Relaxed surfaces of Fe2CoB2 (P4/mbm)

Miller indices refer to the conventional cell with roughly a = 5.5 Å, c = 2.9 Å. A slab's termination, or an adsorbate's site, needn't be the most stable one. Unless it was free, the lattice is the bulk crystal's, which may come from another functional.

A (201) slab (20 B, 10 Co and 20 Fe atoms, net moment 64.6 μB), relaxed in r2SCAN:
50
Lattice="5.4607 0 0 0 7.9777 0 0 0 23.0312" pbc="T T F"
B 3.4 3.587 7.136
B 4.791 7.576 7.136
Fe 3.749 1.444 7.329
Fe 4.442 5.433 7.329
Co 5.432 3.23 7.613
Co 2.759 7.219 7.613
B 2.03 2.724 7.674
B 0.701 6.713 7.674
Fe 0.916 0.892 7.829
Fe 1.815 4.881 7.829
B 4.851 1.747 9.089
B 3.34 5.736 9.089
Fe 3.681 3.572 9.265
Fe 4.51 7.56 9.265
Co 2.727 1.297 9.495
Co 0.004 5.286 9.495
Fe 0.967 3.012 9.807
Fe 1.763 7.001 9.807
B 0.636 0.858 9.997
B 2.095 4.847 9.997
B 4.813 3.856 11.072
B 3.378 7.845 11.072
Fe 4.507 1.718 11.226
Fe 3.684 5.707 11.226
Co 2.73 3.431 11.516
Co 0 7.42 11.516
Fe 1.776 1.156 11.805
Fe 0.954 5.144 11.805
B 0.647 3.006 11.959
B 2.083 6.995 11.959
B 3.366 2.015 13.034
B 4.825 6.004 13.034
Fe 4.493 3.85 13.225
Fe 3.698 7.839 13.225
Co 5.457 1.576 13.536
Co 2.734 5.565 13.536
Fe 1.78 3.29 13.766
Fe 0.95 7.279 13.766
B 2.121 1.126 13.942
B 0.61 5.115 13.942
Fe 3.646 1.981 15.202
Fe 4.545 5.97 15.202
B 4.76 0.149 15.358
Co 0.028 3.632 15.418
B 3.431 4.138 15.358
Co 2.702 7.621 15.418
Fe 1.019 1.429 15.702
Fe 1.711 5.418 15.702
B 2.06 3.275 15.895
B 0.67 7.264 15.895

A (201) slab with O added as an adsorbate (40 B, 20 Co, 40 Fe and 1 O atoms, net moment 129.7 μB), relaxed in r2SCAN with the first 52 atoms held:
101
Lattice="5.4607 7.9777 0 -5.4607 7.9777 0 0 0 23.0312" pbc="T T F"
B -2.06 3.587 5.886
B -0.67 7.576 5.886
B 4.791 7.576 5.886
B -2.06 11.565 5.886
Fe -1.019 5.433 6.079
Fe -1.711 9.422 6.079
Fe 3.749 9.422 6.079
Fe -1.019 13.411 6.079
Co -0.028 3.23 6.363
B 0.701 6.713 6.424
Co -2.702 7.219 6.363
Co 2.759 7.219 6.363
B -3.431 10.701 6.424
B 2.03 10.701 6.424
Co -0.028 11.208 6.363
B 0.701 14.69 6.424
Fe 1.815 4.881 6.579
Fe -4.545 8.87 6.579
Fe 0.916 8.87 6.579
Fe 1.815 12.859 6.579
B -0.61 1.747 7.839
B -2.121 5.736 7.839
B 3.34 5.736 7.839
B -0.61 9.725 7.839
Fe -1.78 3.572 8.015
Fe -0.95 7.56 8.015
Fe 4.51 7.56 8.015
Fe -1.78 11.549 8.015
Co 0.004 5.286 8.245
Co -2.734 9.274 8.245
Co 2.727 9.274 8.245
Co 0.004 13.263 8.245
Fe 0.967 3.012 8.557
Fe -3.698 7.001 8.557
Fe 1.763 7.001 8.557
Fe 0.967 10.99 8.557
B 2.095 4.847 8.747
B -4.825 8.836 8.747
B 0.636 8.836 8.747
B 2.095 12.825 8.747
B -0.647 3.856 9.822
B -2.083 7.845 9.822
B 3.378 7.845 9.822
B -0.647 11.834 9.822
Fe -0.954 1.718 9.976
Fe -1.776 5.707 9.976
Fe 3.684 5.707 9.976
Fe -0.954 9.695 9.976
Co 0 7.42 10.266
Co -2.73 11.409 10.266
Co 2.73 11.409 10.266
Co 0 15.398 10.266
Fe 0.955 5.141 10.552
Fe -3.677 9.132 10.555
Fe 1.778 9.132 10.552
Fe 0.953 13.121 10.55
B 0.649 3 10.725
B -3.376 6.992 10.709
B 2.086 6.992 10.71
B 0.646 10.98 10.71
B -0.638 6 11.782
B -2.09 9.986 11.81
B 3.376 9.984 11.785
B -0.633 13.983 11.775
Fe -0.966 3.849 11.973
Fe -1.769 7.84 11.972
Fe 3.697 7.836 11.972
Fe -0.971 11.824 11.97
Co 0.002 1.569 12.284
Co -2.725 5.562 12.282
Co 2.738 5.557 12.273
Co 0.002 9.549 12.287
Fe -4.51 7.274 12.51
Fe 0.948 7.274 12.516
Fe 1.787 11.268 12.512
Fe 1.784 3.277 12.574
B 0.619 5.119 12.683
B -3.367 9.112 12.691
B 2.121 9.104 12.688
B 0.616 13.088 12.676
Fe -0.912 5.955 13.949
B -2.048 12.173 13.933
Fe -0.908 13.954 13.922
Fe -1.806 9.952 13.967
Fe 3.641 9.951 13.953
Co 0.01 3.635 14.146
B -2.047 4.13 14.1
B -0.685 8.113 14.061
B 4.756 8.121 14.088
Co -2.754 7.569 14.156
Co 2.698 7.614 14.162
Co 0.025 11.604 14.153
Fe 1.69 5.421 14.448
Fe -4.504 9.372 14.513
Fe 1.022 9.397 14.455
Fe 1.699 13.377 14.452
B -4.808 7.23 14.63
B 0.67 7.252 14.642
B 2.055 11.238 14.646
B 2.108 3.385 14.872
O -3.116 10.261 15.616

A (201) slab with O added as an adsorbate (40 B, 20 Co, 40 Fe and 1 O atoms, net moment 129.9 μB), relaxed in r2SCAN with the first 52 atoms held:
101
Lattice="5.4607 7.9777 0 -5.4607 7.9777 0 0 0 23.0312" pbc="T T F"
B -2.06 3.587 5.886
B -0.67 7.576 5.886
B 4.791 7.576 5.886
B -2.06 11.565 5.886
Fe -1.019 5.433 6.079
Fe -1.711 9.422 6.079
Fe 3.749 9.422 6.079
Fe -1.019 13.411 6.079
Co -0.028 3.23 6.363
B 0.701 6.713 6.424
Co -2.702 7.219 6.363
Co 2.759 7.219 6.363
B -3.431 10.701 6.424
B 2.03 10.701 6.424
Co -0.028 11.208 6.363
B 0.701 14.69 6.424
Fe 1.815 4.881 6.579
Fe -4.545 8.87 6.579
Fe 0.916 8.87 6.579
Fe 1.815 12.859 6.579
B -0.61 1.747 7.839
B -2.121 5.736 7.839
B 3.34 5.736 7.839
B -0.61 9.725 7.839
Fe -1.78 3.572 8.015
Fe -0.95 7.56 8.015
Fe 4.51 7.56 8.015
Fe -1.78 11.549 8.015
Co 0.004 5.286 8.245
Co -2.734 9.274 8.245
Co 2.727 9.274 8.245
Co 0.004 13.263 8.245
Fe 0.967 3.012 8.557
Fe -3.698 7.001 8.557
Fe 1.763 7.001 8.557
Fe 0.967 10.99 8.557
B 2.095 4.847 8.747
B -4.825 8.836 8.747
B 0.636 8.836 8.747
B 2.095 12.825 8.747
B -0.647 3.856 9.822
B -2.083 7.845 9.822
B 3.378 7.845 9.822
B -0.647 11.834 9.822
Fe -0.954 1.718 9.976
Fe -1.776 5.707 9.976
Fe 3.684 5.707 9.976
Fe -0.954 9.695 9.976
Co 0 7.42 10.266
Co -2.73 11.409 10.266
Co 2.73 11.409 10.266
Co 0 15.398 10.266
Fe 0.957 5.142 10.556
Fe -3.683 9.134 10.553
Fe 1.776 9.131 10.558
Fe 0.953 13.123 10.551
B 0.645 3.003 10.709
B -3.376 6.997 10.705
B 2.08 6.997 10.732
B 0.647 10.981 10.709
B -0.622 6.004 11.772
B -2.095 9.992 11.778
B 3.361 9.99 11.781
B -0.641 13.981 11.777
Fe -0.962 3.85 11.968
Fe -1.76 7.837 11.976
Fe 3.689 7.834 11.985
Fe -0.969 11.829 11.972
Co -0.009 1.573 12.283
Co -2.728 5.561 12.266
Co 2.725 5.564 12.307
Co 0.002 9.545 12.276
Fe 1.781 3.286 12.509
Fe -4.512 7.28 12.508
Fe 1.781 11.275 12.51
Fe 0.945 7.272 12.574
B 0.614 5.115 12.699
B -3.342 9.099 12.685
B 2.123 9.097 12.711
B 0.615 13.096 12.681
Fe -0.945 5.96 13.908
Fe -1.817 9.962 13.937
Fe 3.644 9.968 13.941
Fe -0.89 13.948 13.932
B -2.021 4.144 14.122
B -0.724 8.141 14.072
B 4.781 8.129 14.072
B -2.029 12.097 14.056
Co 0.035 3.627 14.155
Co -2.77 7.624 14.163
Co 2.744 7.653 14.225
Co 0.029 11.632 14.164
Fe 0.991 9.477 14.435
Fe 1.718 13.4 14.447
Fe 1.752 5.356 14.537
Fe -4.439 9.403 14.452
B 2.069 3.243 14.638
B -4.786 7.262 14.642
B 2.07 11.271 14.648
B 0.526 7.314 14.825
O 1.469 6.927 15.704

A (201) slab (40 B, 20 Co and 40 Fe atoms, net moment 129.8 μB), relaxed in r2SCAN with the first 52 atoms held:
100
Lattice="5.4607 7.9777 0 -5.4607 7.9777 0 0 0 23.0312" pbc="T T F"
B -2.06 3.587 5.886
B -0.67 7.576 5.886
B 4.791 7.576 5.886
B -2.06 11.565 5.886
Fe -1.019 5.433 6.079
Fe -1.711 9.422 6.079
Fe 3.749 9.422 6.079
Fe -1.019 13.411 6.079
Co -0.028 3.23 6.363
B 0.701 6.713 6.424
Co -2.702 7.219 6.363
Co 2.759 7.219 6.363
B -3.431 10.701 6.424
B 2.03 10.701 6.424
Co -0.028 11.208 6.363
B 0.701 14.69 6.424
Fe 1.815 4.881 6.579
Fe -4.545 8.87 6.579
Fe 0.916 8.87 6.579
Fe 1.815 12.859 6.579
B -0.61 1.747 7.839
B -2.121 5.736 7.839
B 3.34 5.736 7.839
B -0.61 9.725 7.839
Fe -1.78 3.572 8.015
Fe -0.95 7.56 8.015
Fe 4.51 7.56 8.015
Fe -1.78 11.549 8.015
Co 0.004 5.286 8.245
Co -2.734 9.274 8.245
Co 2.727 9.274 8.245
Co 0.004 13.263 8.245
Fe 0.967 3.012 8.557
Fe -3.698 7.001 8.557
Fe 1.763 7.001 8.557
Fe 0.967 10.99 8.557
B 2.095 4.847 8.747
B -4.825 8.836 8.747
B 0.636 8.836 8.747
B 2.095 12.825 8.747
B -0.647 3.856 9.822
B -2.083 7.845 9.822
B 3.378 7.845 9.822
B -0.647 11.834 9.822
Fe -0.954 1.718 9.976
Fe -1.776 5.707 9.976
Fe 3.684 5.707 9.976
Fe -0.954 9.695 9.976
Co 0 7.42 10.266
Co -2.73 11.409 10.266
Co 2.73 11.409 10.266
Co 0 15.398 10.266
Fe 0.955 5.144 10.555
Fe -3.685 9.133 10.556
Fe 1.776 9.133 10.555
Fe 0.954 13.122 10.555
B 0.647 3.006 10.71
B -3.377 6.994 10.709
B 2.083 6.995 10.71
B 0.647 10.983 10.71
B -0.636 6.003 11.785
B -2.095 9.992 11.786
B 3.367 9.991 11.785
B -0.636 13.98 11.785
Fe -0.968 3.849 11.975
Fe -1.763 7.838 11.976
Fe 3.698 7.837 11.976
Fe -0.968 11.826 11.976
Co -0.003 1.575 12.287
Co -2.727 5.564 12.287
Co 2.733 5.563 12.288
Co -0.004 9.553 12.287
Fe 1.779 3.289 12.517
Fe -4.51 7.278 12.517
Fe 0.95 7.278 12.516
Fe 1.78 11.267 12.517
B 0.608 5.113 12.693
B -3.34 9.103 12.694
B 2.121 9.102 12.693
B 0.609 13.091 12.693
Fe -0.916 5.968 13.954
Fe -1.815 9.956 13.956
Fe 3.646 9.956 13.954
Fe -0.916 13.946 13.953
B -2.031 4.136 14.111
B -0.7 8.125 14.11
B 4.76 8.125 14.11
B -2.031 12.114 14.11
Co 0.028 3.63 14.168
Co -2.759 7.619 14.169
Co 2.701 7.617 14.169
Co 0.028 11.607 14.169
Fe 1.709 5.414 14.455
Fe -4.442 9.404 14.457
Fe 1.02 9.403 14.455
Fe 1.711 13.393 14.455
B 2.061 3.269 14.645
B -4.791 7.26 14.647
B 0.669 7.26 14.646
B 2.06 11.249 14.646
